Relaxed structures: Fr2NaRhF6

In Fr2NaRhF6, one F atom in 18 was replaced by O, S or Cl. All runs used one cell of 30 atoms, in which the atoms and the lattice relaxed.

O substituting for F in Fr2NaRhF6 (Fm-3m), 1 in 18, spin-polarized, relaxed in r2SCAN:
30
Lattice="0 -4.4324 -4.4324 0 -4.4324 4.4324 -13.3047 4.4324 0" pbc="T T T"
F -4.437 -4.432 -2.427
F -8.872 0 -2.439
Fr -11.109 -2.216 -2.216
Fr -6.634 -2.216 -2.216
Fr -2.22 -2.216 -2.216
F -0.007 -4.432 -2.006
F -4.437 -6.859 0
F -0.007 -6.438 0
Na -13.261 -4.432 0
O -10.764 -4.432 0
Rh -8.923 -4.432 0
F -6.844 -4.432 0
Na -4.453 -4.432 0
F -2.01 -4.432 0
Rh -0.006 -4.432 0
F -8.872 -2.439 0
F -0.007 -2.427 0
F -4.437 -2.006 0
F -11.3 0 0
Na -8.882 0 0
F -6.451 0 0
Rh -4.439 0 0
F -2.436 0 0
F -8.872 2.439 0
F -0.007 -4.432 2.006
Fr -11.109 -2.216 2.216
Fr -6.634 -2.216 2.216
Fr -2.22 -2.216 2.216
F -4.437 -4.432 2.427
F -8.872 0 2.439

O substituting for F in Fr2NaRhF6 (Fm-3m), 1 in 18, spin-polarized, relaxed in PBEsol:
30
Lattice="0 -4.4128 -4.4128 0 -4.4128 4.4128 -13.2382 4.4128 0" pbc="T T T"
F -4.416 -4.413 -2.416
F -8.825 0 -2.43
Fr -11.056 -2.206 -2.206
Fr -6.6 -2.206 -2.206
Fr -2.206 -2.206 -2.206
F -0.01 -4.413 -1.996
F -4.416 -6.829 0
F -0.01 -6.409 0
Na -13.189 -4.413 0
O -10.717 -4.413 0
Rh -8.877 -4.413 0
F -6.809 -4.413 0
Na -4.421 -4.413 0
F -2.004 -4.413 0
Rh -0.008 -4.413 0
F -8.825 -2.43 0
F -0.01 -2.416 0
F -4.416 -1.997 0
F -11.245 0 0
Na -8.841 0 0
F -6.421 0 0
Rh -4.417 0 0
F -2.422 0 0
F -8.825 2.43 0
F -0.01 -4.413 1.996
Fr -11.056 -2.206 2.206
Fr -6.6 -2.206 2.206
Fr -2.206 -2.206 2.206
F -4.416 -4.413 2.416
F -8.825 0 2.43

S substituting for F in Fr2NaRhF6 (Fm-3m), 1 in 18, spin-polarized, relaxed in r2SCAN:
30
Lattice="0 -4.4654 -4.4654 0 -4.4654 4.4654 -13.5956 4.4654 0" pbc="T T T"
F -4.522 -4.465 -2.459
F -8.932 0 -2.457
Fr -11.373 -2.233 -2.233
Fr -6.727 -2.233 -2.233
Fr -2.305 -2.233 -2.233
F -0.073 -4.465 -2.009
F -4.522 -6.924 0
F -0.073 -6.474 0
S -11.157 -4.465 0
Rh -8.962 -4.465 0
F -6.871 -4.465 0
Na -4.554 -4.465 0
F -2.084 -4.465 0
Rh -0.072 -4.465 0
F -8.932 -2.457 0
F -0.073 -2.456 0
F -4.522 -2.006 0
F -11.656 0 0
Na -8.94 0 0
F -6.542 0 0
Rh -4.537 0 0
F -2.536 0 0
Na -0.316 0 0
F -8.932 2.457 0
F -0.073 -4.465 2.009
Fr -11.373 -2.233 2.233
Fr -6.727 -2.233 2.233
Fr -2.305 -2.233 2.233
F -4.522 -4.465 2.459
F -8.932 0 2.457

S substituting for F in Fr2NaRhF6 (Fm-3m), 1 in 18, spin-polarized, relaxed in PBEsol:
30
Lattice="0 -4.4402 -4.4402 0 -4.4402 4.4402 -13.5418 4.4402 0" pbc="T T T"
F -4.506 -4.44 -2.443
F -8.896 0 -2.443
Fr -11.335 -2.22 -2.22
Fr -6.699 -2.22 -2.22
Fr -2.295 -2.22 -2.22
F -0.075 -4.44 -1.999
F -4.506 -6.883 0
F -0.075 -6.44 0
S -11.107 -4.44 0
Rh -8.926 -4.44 0
F -6.846 -4.44 0
Na -4.53 -4.44 0
F -2.075 -4.44 0
Rh -0.073 -4.44 0
F -8.896 -2.443 0
F -0.075 -2.441 0
F -4.506 -1.997 0
F -11.612 0 0
Na -8.907 0 0
F -6.516 0 0
Rh -4.519 0 0
F -2.527 0 0
Na -0.3 0 0
F -8.896 2.443 0
F -0.075 -4.44 1.999
Fr -11.335 -2.22 2.22
Fr -6.699 -2.22 2.22
Fr -2.295 -2.22 2.22
F -4.506 -4.44 2.443
F -8.896 0 2.443

Cl substituting for F in Fr2NaRhF6 (Fm-3m), 1 in 18, relaxed in r2SCAN:
30
Lattice="0 -4.5113 -4.5113 0 -4.5113 4.5113 -13.4408 4.5113 0" pbc="T T T"
F -4.479 -4.511 -2.503
F -8.823 0 -2.499
Fr -11.227 -2.256 -2.256
Fr -6.666 -2.256 -2.256
Fr -2.277 -2.256 -2.256
F -0.068 -4.511 -2.011
F -4.479 -7.014 0
F -0.068 -6.522 0
Cl -11.101 -4.511 0
Rh -8.809 -4.511 0
F -6.791 -4.511 0
Na -4.468 -4.511 0
F -2.078 -4.511 0
Rh -0.065 -4.511 0
F -8.823 -2.499 0
F -0.068 -2.5 0
F -4.479 -2.009 0
F -11.495 0 0
Na -8.858 0 0
F -6.5 0 0
Rh -4.497 0 0
F -2.498 0 0
Na -0.311 0 0
F -8.823 2.499 0
F -0.068 -4.511 2.011
Fr -11.227 -2.256 2.256
Fr -6.666 -2.256 2.256
Fr -2.277 -2.256 2.256
F -4.479 -4.511 2.503
F -8.823 0 2.499

Cl substituting for F in Fr2NaRhF6 (Fm-3m), 1 in 18, relaxed in PBEsol:
30
Lattice="0 -4.4869 -4.4869 0 -4.4869 4.4869 -13.3849 4.4869 0" pbc="T T T"
F -4.459 -4.487 -2.487
F -8.79 0 -2.484
Fr -11.179 -2.243 -2.243
Fr -6.64 -2.243 -2.243
Fr -2.265 -2.243 -2.243
F -0.066 -4.487 -2.002
F -4.459 -6.974 0
F -0.066 -6.489 0
Cl -11.045 -4.487 0
Rh -8.777 -4.487 0
F -6.769 -4.487 0
Na -4.454 -4.487 0
F -2.064 -4.487 0
Rh -0.061 -4.487 0
F -8.79 -2.484 0
F -0.066 -2.485 0
F -4.459 -2 0
F -11.441 0 0
Na -8.846 0 0
F -6.471 0 0
Rh -4.476 0 0
F -2.486 0 0
Na -0.299 0 0
F -8.79 2.484 0
F -0.066 -4.487 2.002
Fr -11.179 -2.243 2.243
Fr -6.64 -2.243 2.243
Fr -2.265 -2.243 2.243
F -4.459 -4.487 2.487
F -8.79 0 2.484
